Relaxed point defects in Re2W3Mo3Si16 (Pmmm)

Each is one defect in a periodic cell, named by the atoms that it adds and removes. Nearby atoms may have rearranged, and its site needn't be the most stable one. Unless it was free, the lattice is the bulk crystal's, which may come from another functional.

One interstitial H atom (HMo6Re4Si32W6), relaxed in r2SCAN with the lattice free:
49
Lattice="4.5327 0.0013 7.8127 4.5327 0.0025 -7.8127 -4.5289 9.0531 -0.0007" pbc="T T T"
Si 2.294 4.522 -6.533
Si 2.285 2.257 -5.223
Si 2.295 6.785 -5.226
Si 0.028 9.042 -5.217
Mo 4.557 2.268 -3.926
Re 2.297 4.526 -3.915
Mo 0.027 6.773 -3.925
W -2.238 9.044 -3.926
Si 2.308 2.237 -2.638
Si 0.008 4.532 -2.649
Si 4.59 4.517 -2.645
Si 2.286 6.813 -2.636
Si 0.024 9.047 -2.634
Si -0.07 2.161 -1.355
Si 2.397 4.62 -1.357
Si 4.56 2.261 -1.317
Si 0.025 6.782 -1.319
Si 4.567 6.781 -1.317
Si -2.237 9.04 -1.315
Si 2.286 9.045 -1.313
H 1.177 3.407 -0.901
W 2.298 2.24 -0.012
W 6.822 2.251 -0.016
Mo 0.02 4.525 -0.011
Mo 4.559 4.519 -0.018
W -2.239 6.788 -0.018
W 2.294 6.794 -0.019
Re -4.506 9.042 -0.019
Re 0.026 9.048 -0.018
Si 0.016 2.25 1.301
Si 4.555 2.261 1.289
Si 2.303 4.53 1.295
Si 0.027 6.781 1.284
Si 4.561 6.774 1.285
Si -2.24 9.04 1.279
Si 2.292 9.051 1.281
Si 2.294 2.252 2.588
Si 0.022 4.52 2.597
Si 4.569 4.518 2.599
Si 2.292 6.789 2.588
Si 0.026 9.046 2.594
Mo 4.555 2.263 3.898
Re 2.294 4.519 3.886
Mo 0.028 6.77 3.887
W -2.24 9.046 3.886
Si 2.267 2.256 5.179
Si 2.297 6.786 5.188
Si 0.032 9.019 5.166
Si 2.292 4.521 6.504
